Relaxed structures from a DFT study of these cases:
- an O vacancy with added 2 H near the interface of amorphous HfO2 on amorphous InGa3Zn2O8
- an O vacancy near the interface of amorphous HfO2 on amorphous InGa3Zn2O8

They can include metastable forms and reference structures, such as a clean host or a free molecule. Learned potentials proposed many of the starting structures, and made any amorphous part.

A periodic cell (Ga30H2Hf40In10O159Zn20, charge +4), relaxed in r2SCAN:
261
Lattice="11 0 0 0 11 0 0 0 25.96" pbc="T T T"
Ga 0.878 4.749 0.309
O 0.656 1.273 0.352
Ga 1.857 9.28 0.572
O 4.567 5.665 0.74
O 4.303 10.964 0.669
O 0.677 7.896 0.764
O 3.525 8.419 0.92
Zn 4.792 1.855 1.037
O 10.289 5.746 0.997
In 9.704 2.428 1.075
O 7.689 9.934 1.344
Zn 7.28 0.833 1.724
O 1.877 5.482 1.744
O 7.224 5.857 1.709
Zn 7.139 7.946 1.803
In 9.801 9.844 1.827
O 1.044 10.32 1.91
Ga 1.416 1.294 2.097
Ga 4.533 9.763 2.112
O 3.175 2.017 2.195
O 6.243 2.616 2.155
Zn 5.763 4.571 2.154
O 0.61 3.06 2.309
Ga 0.532 6.76 2.306
O 9.144 7.792 2.279
O 9.338 0.865 2.451
Ga 8.928 5.572 2.543
In 3.478 6.788 2.493
O 8.9 3.696 2.566
Zn 2.714 3.83 2.744
O 5.273 8.078 2.859
O 5.773 0.062 2.994
O 1.704 7.872 3.185
O 4.279 4.958 3.418
O 3.352 10.148 3.478
O 10.604 5.791 3.594
Zn 4.044 0.988 3.727
Zn 7.57 2.834 3.651
Ga 1.497 9.684 3.721
Ga 0.22 4.067 3.846
O 1.173 0.783 4.015
O 10.324 9.681 3.987
O 8.166 6.125 4.247
In 10.091 0.835 4.476
In 9.111 7.985 4.459
Ga 6.779 10.688 4.468
O 1.935 4.272 4.577
Ga 5.492 7.946 4.704
O 7.15 8.929 4.693
O 8.021 1.065 4.887
O 3.456 6.979 4.906
O 10.281 2.988 5.001
O 6.595 3.612 5.085
Ga 3.455 5.142 5.179
O 3.675 1.941 5.297
Ga 7.196 5.258 5.49
O 1.65 9.459 5.609
O 5.871 6.488 5.714
O 5.906 0.312 5.968
In 1.881 1.217 6
Zn 5.02 2.979 6.114
Ga 2.801 8.165 6.121
O 4.619 8.793 6.338
O 9.757 7.986 6.449
O 10.804 0.365 6.538
Ga 7.44 1.258 6.712
Ga 10.467 3.493 6.748
Zn 0.043 9.386 6.709
O 4.053 4.603 6.859
Ga 4.778 10.487 7.111
O 7.934 5.308 7.208
O 1.016 2.646 7.297
O 10.568 5.241 7.251
Zn 5.678 7.327 7.39
O 3.071 0.083 7.455
O 6.26 2.434 7.542
O 9.052 2.44 7.482
Ga 9.137 6.683 7.566
O 2.079 7.629 7.746
O 8.287 10.897 7.737
Ga 9.898 0.796 8.123
Zn 0.985 6.043 8.129
O 7.382 7.74 8.272
In 7.64 3.737 8.568
O 0.476 9.887 8.713
O 5.753 10.509 8.668
Ga 4.218 4.806 8.754
Ga 7.442 9.554 8.779
Zn 1.879 2.719 8.915
O 4.555 6.804 8.889
Ga 2.266 10.433 8.965
Zn 5.402 1.709 9.167
O 3.785 3.034 9.221
O 10.196 6.999 9.173
O 2.389 5.626 9.527
Ga 2.874 7.546 9.489
O 6.004 4.764 9.647
O 3.447 9.319 9.886
O 1.954 0.904 9.994
O 9.958 1.165 9.953
O 7.144 2.186 10.019
Ga 10.717 8.717 9.953
O 8.931 9.409 10.024
O 8.86 4.351 10.208
In 6.297 6.797 10.186
O 6.382 8.954 10.525
O 1.179 3.367 10.619
Ga 9.493 6.007 10.597
O 1.319 7.849 10.666
Ga 4.952 10.137 10.746
O 4.798 0.938 10.812
Zn 0.477 0.319 11.017
Ga 8.362 1.229 10.956
Ga 1.806 5.056 11.236
In 3.218 2.15 11.293
O 8.124 6.974 11.295
Zn 7.184 3.68 11.418
In 10.398 3.146 11.62
Ga 7.952 8.916 11.563
O 10.859 5.438 11.714
O 3.369 4.177 11.806
O 10.887 9.505 11.848
O 4.965 6.843 11.895
O 7.95 10.873 12.133
O 8.562 2.552 12.284
Ga 4.668 5.181 12.52
O 10.855 1.168 12.614
Ga 1.022 8.124 12.559
O 5.067 10.059 12.707
O 1.971 6.353 12.839
O 6.099 4.108 12.905
O 2.574 1.04 12.95
Zn 9.84 10.61 13.088
Zn 5.534 8.194 13.181
O 7.389 8.659 13.305
O 0.801 3.612 13.369
Zn 3.416 10.421 13.591
Hf 0.26 5.479 13.805
O 10.535 7.469 13.838
Hf 6.882 0.228 14.011
O 2.199 8.703 13.95
Hf 1.141 1.772 14.175
H 8.553 5.328 14.288
O 5.373 1.687 14.437
O 4.165 5.202 14.389
O 9.373 4.846 14.464
Zn 8.771 8.117 14.477
Hf 3.14 6.952 14.708
O 8.781 10.258 14.683
Hf 5.452 3.706 14.88
O 4.897 7.872 14.976
O 7.902 1.615 15.247
O 10.419 2.255 15.243
O 0.476 10.919 15.176
O 1.476 5.821 15.345
O 5.95 10.399 15.495
O 2.471 2.267 15.62
H 10.751 7.67 15.572
O 3.255 10.572 15.563
O 7.03 4.522 15.71
Hf 8.833 3.361 15.89
Hf 9.65 0.539 15.987
Hf 4.553 0.989 16.246
O 7.923 7.613 16.2
Hf 1.666 9.581 16.18
O 10.876 7.84 16.545
O 2.679 7.658 16.634
Hf 6.082 8.668 16.586
O 4.798 3.112 16.68
O 0.292 4.101 16.992
Hf 1.036 6.102 17.321
Hf 1.999 2.99 17.389
O 8.769 4.442 17.518
O 5.42 6.968 17.544
O 10.085 10.248 17.498
O 9.318 1.855 17.638
Hf 7.055 5.629 17.608
O 5.933 0.972 17.686
Hf 9.097 8.386 17.85
O 7.463 9.539 17.929
O 2.038 10.098 17.956
O 3.407 1.605 18.067
O 2.462 4.877 18.128
O 4.906 9.476 18.065
O 0.765 1.831 18.476
Hf 3.719 7.87 18.556
Hf 5.292 2.65 18.809
Hf 10.201 3.595 18.814
O 6.182 4.436 18.799
O 8.233 6.78 18.758
O 10.835 5.673 18.917
O 1.702 7.386 19.01
Hf 10.139 0.46 19.151
Hf 6.489 10.835 19.353
Hf 2.756 0.287 19.512
O 10.21 8.287 19.525
O 6.972 1.935 19.807
O 3.885 6.36 19.897
O 4.697 0.811 20.095
O 8.881 4.41 20.123
Hf 1.819 5.548 20.135
O 3.243 9.314 20.143
O 8.489 10.684 20.088
O 0.742 10.759 20.192
O 0.826 3.796 20.27
O 9.848 2.058 20.414
O 4.379 3.412 20.487
Hf 9.49 6.353 20.475
Hf 0.93 8.715 20.627
O 6.218 9.666 21.032
O 2.394 1.598 21.106
Hf 7.715 3.136 21.268
O 0.447 6.694 21.314
O 8.151 7.609 21.329
Hf 4.703 5.237 21.461
Hf 0.546 2.193 21.561
O 6.689 4.837 21.804
O 2.626 5.44 21.935
Hf 8.215 9.545 21.854
Hf 4.398 8.953 21.959
O 10.385 9.372 21.965
Hf 4.262 1.937 22.068
O 5.351 7.114 22.121
O 2.305 8.338 22.198
O 9.161 5.553 22.396
O 6.269 2.077 22.491
O 4.203 10.884 22.532
O 8.727 2.752 22.964
O 4.29 3.891 23.008
Hf 7.312 6.594 22.952
O 0.484 3.419 23.105
O 0.494 0.86 23.215
Hf 1.639 6.693 23.232
O 7.359 8.595 23.526
O 8.774 10.681 23.506
Hf 10.755 10.079 23.819
Hf 9.66 4.343 23.937
O 3.195 1.65 24.029
O 0.301 8.108 24.005
O 4.336 8.862 24.051
Hf 7.119 2.117 24.417
O 5.869 5.868 24.463
O 3.165 6.314 24.461
O 6.093 0.219 24.646
O 0.336 5.71 24.587
Hf 3.937 10.803 24.594
Hf 1.292 2.15 24.667
O 8.583 6.343 24.68
Hf 4.173 4.415 24.927
O 1.927 10.187 24.94
O 8.071 3.797 25.144
Hf 7.551 9.924 25.18
O 5.449 2.91 25.42
Hf 4.726 7.389 25.394
O 10.703 3.426 25.524
O 2.351 3.759 25.535
Hf 10.195 7.286 25.482
O 9.662 9.358 25.57
Zn 7.241 5.38 25.837
O 8.216 1.158 25.867
O 6.393 8.307 25.945

A periodic cell (Ga30H2Hf40In10O159Zn20, charge +4), relaxed in r2SCAN:
261
Lattice="11 0 0 0 11 0 0 0 25.96" pbc="T T T"
O 0.681 1.282 0.344
Ga 0.942 4.807 0.26
Ga 1.899 9.303 0.564
O 4.608 5.694 0.731
O 4.367 10.967 0.656
O 0.731 7.905 0.763
O 3.562 8.434 0.914
Zn 4.828 1.866 1.02
O 10.332 5.785 0.974
In 9.757 2.438 1.081
O 7.729 9.941 1.354
Zn 7.32 0.84 1.749
O 1.905 5.477 1.738
O 7.256 5.861 1.714
Zn 7.158 7.952 1.81
In 9.822 9.842 1.856
O 1.058 10.318 1.912
Ga 1.432 1.281 2.1
Zn 5.788 4.568 2.126
Ga 4.565 9.76 2.107
O 3.193 2.004 2.168
O 6.27 2.61 2.166
O 0.625 3.028 2.347
Ga 0.561 6.753 2.304
O 9.15 7.781 2.313
O 9.359 0.873 2.475
In 3.513 6.767 2.475
O 8.932 3.701 2.568
Ga 8.952 5.577 2.557
Zn 2.707 3.811 2.728
O 5.289 8.063 2.867
O 5.806 0.048 3.006
O 1.736 7.863 3.187
O 4.297 4.913 3.4
O 3.374 10.152 3.464
O 10.63 5.775 3.586
Zn 4.084 0.992 3.694
Zn 7.603 2.841 3.659
Ga 1.53 9.681 3.719
Ga 0.211 4.042 3.873
O 1.182 0.76 4.025
O 10.322 9.665 4.017
O 8.194 6.069 4.297
In 10.089 0.814 4.504
In 9.092 7.962 4.474
Ga 6.766 10.657 4.505
O 1.941 4.234 4.579
Ga 5.491 7.899 4.718
O 7.136 8.894 4.715
O 3.479 6.914 4.891
O 8.021 1.004 4.95
O 10.258 2.958 5.021
O 6.651 3.559 5.13
Ga 3.487 5.068 5.165
O 3.717 1.958 5.251
Ga 7.214 5.214 5.549
O 1.645 9.422 5.598
O 5.881 6.444 5.73
O 5.887 0.246 6.019
In 1.906 1.285 5.958
Zn 5.081 2.909 6.13
Ga 2.769 8.097 6.075
O 4.576 8.738 6.355
O 9.726 7.949 6.46
O 10.788 0.37 6.567
Zn 10.994 9.383 6.625
Ga 7.441 1.167 6.774
Ga 10.432 3.402 6.79
O 4.077 4.519 6.855
Ga 4.712 10.428 7.134
O 10.453 5.171 7.233
O 1.076 2.697 7.257
O 7.855 5.254 7.319
O 3.021 0.129 7.439
Zn 5.615 7.259 7.413
O 6.264 2.352 7.602
O 9.065 2.353 7.593
Ga 9.049 6.673 7.584
O 1.995 7.546 7.665
O 8.261 10.809 7.825
Zn 0.933 5.96 7.963
Ga 9.893 0.65 8.223
O 7.324 7.697 8.276
In 7.634 3.639 8.669
Ga 4.186 4.701 8.741
O 0.319 9.933 8.705
O 5.7 10.469 8.697
Zn 1.825 2.567 8.94
O 4.491 6.684 8.895
Ga 7.374 9.473 8.859
Ga 2.144 10.41 8.892
Zn 5.381 1.558 9.2
O 10.121 6.965 9.161
O 3.741 2.933 9.286
O 2.293 5.529 9.401
Ga 2.777 7.465 9.41
O 3.407 9.241 9.554
O 5.954 4.626 9.688
Ga 10.653 8.691 9.968
O 1.95 0.818 10.061
O 9.834 1.073 10.093
O 7.093 2.079 10.092
O 8.857 9.341 10.129
In 6.218 6.669 10.219
O 0.8 3.278 10.425
O 8.786 4.204 10.444
Ga 9.434 5.92 10.551
O 1.31 7.928 10.615
O 6.299 8.855 10.561
Ga 4.762 9.965 10.678
O 4.827 0.793 10.917
Ga 8.195 0.983 11.023
Ga 1.577 4.846 10.975
Zn 0.47 0.353 11.138
In 3.292 2.08 11.329
O 8.065 6.859 11.25
Zn 6.862 3.441 11.558
O 10.943 5.636 11.569
In 10.129 2.96 11.652
Ga 7.861 8.778 11.658
O 3.063 4.13 11.811
O 4.951 6.65 11.904
O 10.903 9.559 11.86
O 7.771 10.686 12.239
O 4.3 9.504 12.419
O 8.194 2.24 12.536
Ga 4.406 5.086 12.578
Ga 1.045 8.207 12.563
O 10.738 1.169 12.722
O 2.501 1.189 13.022
O 5.671 3.811 12.985
O 1.975 6.566 12.957
Zn 5.482 8.142 13.092
O 0.511 3.674 13.202
Zn 9.839 10.45 13.202
O 7.388 8.308 13.378
Hf 0.158 5.622 13.599
Zn 3.238 10.479 13.602
O 10.519 7.571 13.765
Hf 7.121 0.7 14.083
Hf 1.061 1.971 14.214
O 1.947 8.837 14.171
O 9.264 5.266 14.287
Zn 8.556 7.158 14.304
O 3.983 5.276 14.427
Hf 3.073 7.099 14.715
O 8.755 10.628 14.736
O 5.314 1.716 14.779
O 4.862 7.905 14.93
Hf 5.089 3.719 15.132
O 6.115 10.379 15.242
O 0.469 0.248 15.289
O 10.33 2.563 15.301
H 1.805 4.634 15.293
O 1.448 5.577 15.302
O 7.887 1.917 15.462
O 2.332 2.987 15.454
Hf 8.693 3.802 15.532
H 10.671 7.748 15.489
O 3.067 10.731 15.541
O 6.754 4.615 15.75
Hf 9.645 0.842 16.107
O 7.963 7.506 16.221
Hf 1.456 9.697 16.214
Hf 4.739 0.485 16.389
Hf 6.203 8.636 16.364
O 10.861 7.847 16.467
O 2.569 7.627 16.611
O 4.492 3.495 17.018
O 0.494 4.092 17.174
O 8.855 4.511 17.316
Hf 1.025 6.129 17.349
Hf 2.297 3.102 17.441
O 10.258 10.284 17.43
O 4.824 9.655 17.511
Hf 7.065 5.705 17.644
O 5.492 7.116 17.572
O 6.151 1.103 17.709
Hf 9.123 8.444 17.805
O 3.54 1.442 17.89
O 9.475 1.806 17.899
O 7.484 9.588 17.878
O 2.167 9.932 17.988
O 2.538 5.055 18.159
O 1.078 1.744 18.522
Hf 3.704 8.043 18.463
Hf 5.382 2.719 18.82
Hf 10.291 3.577 18.772
O 8.288 6.834 18.77
O 6.306 4.498 18.903
O 10.861 5.759 18.918
O 1.731 7.468 19.04
Hf 10.321 0.431 19.197
Hf 6.7 0.007 19.398
Hf 2.826 0.344 19.452
O 10.224 8.378 19.501
O 7.107 2.022 19.876
O 3.94 6.505 19.868
O 4.814 0.917 20.048
O 8.945 4.416 20.028
O 3.583 9.406 20.038
Hf 1.889 5.638 20.125
O 8.626 10.727 20.106
O 0.914 3.859 20.225
O 0.925 10.728 20.241
O 4.38 3.477 20.433
O 10.033 2.049 20.451
Hf 9.524 6.356 20.452
Hf 0.921 8.726 20.634
O 6.348 9.756 21.012
O 2.511 1.627 21.093
Hf 7.819 3.242 21.315
O 0.463 6.72 21.336
Hf 4.757 5.32 21.373
O 8.249 7.636 21.366
Hf 0.69 2.276 21.558
O 6.723 4.896 21.791
O 2.71 5.513 21.916
Hf 4.516 9.01 21.903
Hf 8.293 9.578 21.88
O 10.439 9.417 21.984
Hf 4.347 1.993 22.051
O 5.438 7.164 22.107
O 2.404 8.382 22.09
O 9.163 5.471 22.344
O 6.346 2.147 22.502
O 4.308 10.932 22.513
Hf 7.358 6.617 22.947
O 8.802 2.764 23.004
O 4.356 3.95 22.963
O 0.566 3.471 23.122
O 0.571 0.908 23.208
Hf 1.726 6.766 23.21
O 7.412 8.631 23.532
O 8.838 10.72 23.53
Hf 10.825 10.144 23.836
Hf 9.724 4.368 23.948
O 3.264 1.688 24.016
O 0.405 8.176 24.005
O 4.382 8.891 24.029
Hf 7.186 2.144 24.428
O 0.404 5.759 24.55
O 5.928 5.902 24.466
O 3.22 6.348 24.451
O 6.155 0.249 24.644
O 8.662 6.361 24.643
Hf 4.006 10.832 24.571
Hf 1.358 2.179 24.674
Hf 4.239 4.443 24.885
O 1.985 10.236 24.946
O 8.135 3.825 25.165
Hf 7.606 9.951 25.19
O 5.504 2.942 25.419
Hf 4.771 7.426 25.383
O 10.771 3.461 25.537
O 2.416 3.797 25.517
Hf 10.267 7.324 25.455
O 9.719 9.379 25.58
Zn 7.307 5.42 25.833
O 8.267 1.176 25.888
O 6.444 8.327 25.946

A periodic cell (Ga30H2Hf40In10O159Zn20, charge +4), relaxed in r2SCAN:
261
Lattice="11 0 0 0 11 0 0 0 25.96" pbc="T T T"
O 0.65 1.288 0.346
Ga 0.885 4.792 0.261
Ga 1.857 9.296 0.553
O 4.565 5.687 0.727
O 4.317 10.958 0.662
O 0.665 7.92 0.778
O 3.513 8.422 0.918
Zn 4.793 1.858 1.008
O 10.293 5.769 0.984
In 9.734 2.415 1.08
O 7.697 9.935 1.345
Zn 7.288 0.827 1.738
O 1.873 5.473 1.726
O 7.222 5.845 1.72
Zn 7.129 7.94 1.801
In 9.798 9.827 1.84
O 1.038 10.317 1.906
Ga 1.417 1.274 2.094
Zn 5.763 4.549 2.117
Ga 4.536 9.743 2.102
O 3.173 2.001 2.168
O 6.242 2.59 2.159
O 0.611 3.026 2.342
Ga 0.54 6.747 2.301
O 9.119 7.778 2.296
O 9.342 0.852 2.473
Ga 8.931 5.559 2.537
In 3.492 6.753 2.471
O 8.914 3.683 2.561
Zn 2.683 3.81 2.718
O 5.271 8.05 2.86
O 5.789 0.027 3.006
O 1.72 7.843 3.197
O 4.282 4.895 3.391
O 3.354 10.139 3.463
Zn 7.586 2.82 3.641
O 10.61 5.772 3.586
Zn 4.077 0.98 3.678
Ga 1.51 9.662 3.708
Ga 0.206 4.042 3.868
O 1.175 0.746 4.018
O 10.333 9.641 4.007
O 8.183 6.06 4.274
In 10.094 0.799 4.494
In 9.107 7.935 4.463
Ga 6.77 10.627 4.489
O 1.932 4.249 4.577
Ga 5.503 7.862 4.703
O 7.146 8.866 4.702
O 8.033 0.969 4.946
O 3.502 6.904 4.881
O 10.268 2.947 5.016
O 6.654 3.541 5.117
O 3.717 1.925 5.249
Ga 3.496 5.052 5.158
Ga 7.233 5.19 5.533
O 1.669 9.42 5.6
O 5.898 6.417 5.731
O 5.912 0.214 6.017
In 1.929 1.187 5.956
Zn 5.096 2.865 6.112
Ga 2.805 8.098 6.063
O 9.774 7.903 6.446
O 4.615 8.709 6.356
O 10.813 0.328 6.562
Zn 0.02 9.347 6.636
Ga 7.466 1.115 6.768
Ga 10.496 3.375 6.779
O 4.098 4.484 6.835
Ga 4.767 10.388 7.15
O 1.117 2.628 7.25
O 10.514 5.129 7.279
O 7.918 5.233 7.284
O 3.074 0.077 7.442
Zn 5.692 7.26 7.405
O 6.304 2.325 7.579
O 9.117 2.326 7.568
Ga 9.113 6.641 7.591
O 2.068 7.529 7.668
O 8.31 10.776 7.833
Zn 0.996 5.959 7.956
Ga 9.933 0.645 8.208
O 7.402 7.67 8.286
In 7.705 3.608 8.614
Ga 4.269 4.675 8.707
O 0.394 9.873 8.706
O 5.767 10.428 8.702
Zn 1.923 2.505 8.902
O 4.572 6.649 8.877
Ga 7.445 9.443 8.886
Ga 2.215 10.346 8.895
Zn 5.454 1.546 9.197
O 10.21 6.946 9.172
O 3.813 2.924 9.287
O 2.368 5.497 9.389
Ga 2.879 7.427 9.399
O 6.048 4.613 9.633
O 3.488 9.201 9.58
O 2.034 0.769 10.036
O 7.193 2.041 10.041
Ga 10.728 8.671 9.994
O 9.897 1.045 10.071
In 6.304 6.648 10.211
O 8.939 9.326 10.177
O 8.885 4.171 10.414
O 0.964 3.159 10.48
Ga 9.547 5.887 10.563
O 1.4 7.87 10.615
O 6.382 8.823 10.564
Ga 4.848 9.953 10.693
O 4.89 0.784 10.893
Ga 1.686 4.772 10.942
Ga 8.256 0.911 11.005
Zn 0.524 0.34 11.085
O 8.161 6.825 11.231
In 3.333 2.039 11.321
Zn 7.038 3.471 11.434
In 10.221 2.946 11.649
O 0.041 5.481 11.591
Ga 7.92 8.76 11.699
O 3.17 4.111 11.843
O 4.971 6.747 11.853
O 0.054 9.581 11.886
O 7.676 10.652 12.211
O 4.397 9.514 12.441
O 8.269 2.182 12.48
Ga 4.476 5.166 12.523
Ga 1.285 8.225 12.501
O 10.831 1.184 12.677
O 5.986 4.133 12.83
O 2.61 1.122 13.021
O 2.115 6.554 13.024
Zn 5.593 8.174 13.125
O 0.593 3.608 13.3
H 9.783 7.811 13.278
O 7.548 8.13 13.417
Zn 10.148 10.471 13.392
O 10.688 7.529 13.456
Hf 0.352 5.543 13.646
Zn 3.412 10.448 13.726
Hf 7.183 0.807 13.993
Hf 1.16 1.824 14.216
O 2.079 8.811 14.198
O 5.416 1.912 14.381
O 4.211 5.298 14.424
O 9.552 5.332 14.553
Zn 8.031 6.676 14.587
O 8.723 10.659 14.678
Hf 3.219 7.098 14.786
Hf 5.61 3.907 14.895
O 4.941 8.041 14.964
O 0.399 10.997 15.098
O 6.026 10.639 15.318
O 7.96 2.141 15.354
O 10.493 2.339 15.374
H 2 4.615 15.37
O 1.623 5.543 15.368
O 2.299 2.86 15.546
O 7.123 5.023 15.578
O 3.111 10.866 15.62
Hf 9.117 3.811 15.824
Hf 9.607 0.748 16.122
Hf 4.677 1.086 16.163
Hf 1.428 9.589 16.226
O 7.824 7.604 16.316
Hf 6.169 8.904 16.52
O 4.99 3.234 16.648
O 2.604 7.657 16.637
O 10.904 7.871 16.611
O 0.069 4.159 17.021
Hf 0.896 6.248 17.328
O 10.351 10.305 17.422
Hf 1.905 3.059 17.462
O 5.394 7.184 17.522
O 8.576 4.408 17.588
O 5.994 1.087 17.656
Hf 6.989 5.828 17.671
Hf 9.204 8.438 17.752
O 7.643 9.776 17.761
O 3.437 1.746 17.946
O 9.341 1.793 17.867
O 5.025 9.644 18.05
O 2.209 9.965 17.952
O 2.347 4.922 18.111
O 0.856 1.704 18.476
Hf 3.686 8.055 18.509
Hf 5.32 2.774 18.768
O 8.262 6.891 18.773
Hf 10.074 3.604 18.887
O 6.057 4.653 18.895
O 10.778 5.741 18.935
O 1.659 7.447 19.01
Hf 10.149 0.398 19.215
Hf 6.491 10.92 19.302
Hf 2.756 0.379 19.403
O 10.191 8.435 19.521
O 6.963 2.052 19.802
O 3.843 6.478 19.822
O 4.692 0.886 20.02
Hf 1.798 5.606 20.088
O 3.287 9.396 20.145
O 8.447 10.747 20.118
O 0.811 3.814 20.191
O 8.848 4.472 20.18
O 0.82 10.776 20.203
O 9.893 2.051 20.447
O 4.332 3.448 20.443
Hf 9.478 6.435 20.496
Hf 0.952 8.766 20.62
O 6.208 9.722 20.993
O 2.414 1.635 21.073
Hf 7.67 3.187 21.319
Hf 4.703 5.301 21.332
O 0.429 6.743 21.31
O 8.129 7.664 21.343
Hf 0.583 2.237 21.552
O 6.664 4.884 21.821
O 2.64 5.498 21.875
Hf 4.414 9.009 21.928
Hf 8.181 9.598 21.854
Hf 4.254 1.988 22.033
O 10.371 9.431 21.957
O 5.341 7.152 22.086
O 2.313 8.381 22.184
O 9.141 5.607 22.414
O 6.264 2.113 22.503
O 4.234 10.939 22.523
O 4.292 3.948 22.948
O 8.724 2.782 22.981
Hf 7.282 6.635 22.957
O 0.489 3.462 23.094
O 0.496 0.897 23.204
Hf 1.646 6.733 23.197
O 7.307 8.643 23.523
O 8.758 10.714 23.518
Hf 10.745 10.118 23.807
Hf 9.655 4.377 23.936
O 3.194 1.694 24.011
O 0.315 8.149 23.996
O 4.332 8.901 24.04
Hf 7.128 2.145 24.433
O 3.153 6.341 24.443
O 5.856 5.905 24.457
O 0.333 5.746 24.562
Hf 3.945 10.841 24.576
O 6.099 0.255 24.662
Hf 1.291 2.176 24.66
O 8.565 6.406 24.693
Hf 4.175 4.442 24.866
O 1.936 10.227 24.937
O 8.061 3.845 25.137
Hf 7.543 9.94 25.184
O 5.445 2.943 25.414
Hf 4.708 7.422 25.378
O 10.703 3.452 25.521
O 2.352 3.793 25.501
Hf 10.202 7.317 25.466
O 9.657 9.378 25.565
Zn 7.23 5.426 25.833
O 8.225 1.193 25.886
O 6.377 8.325 25.955
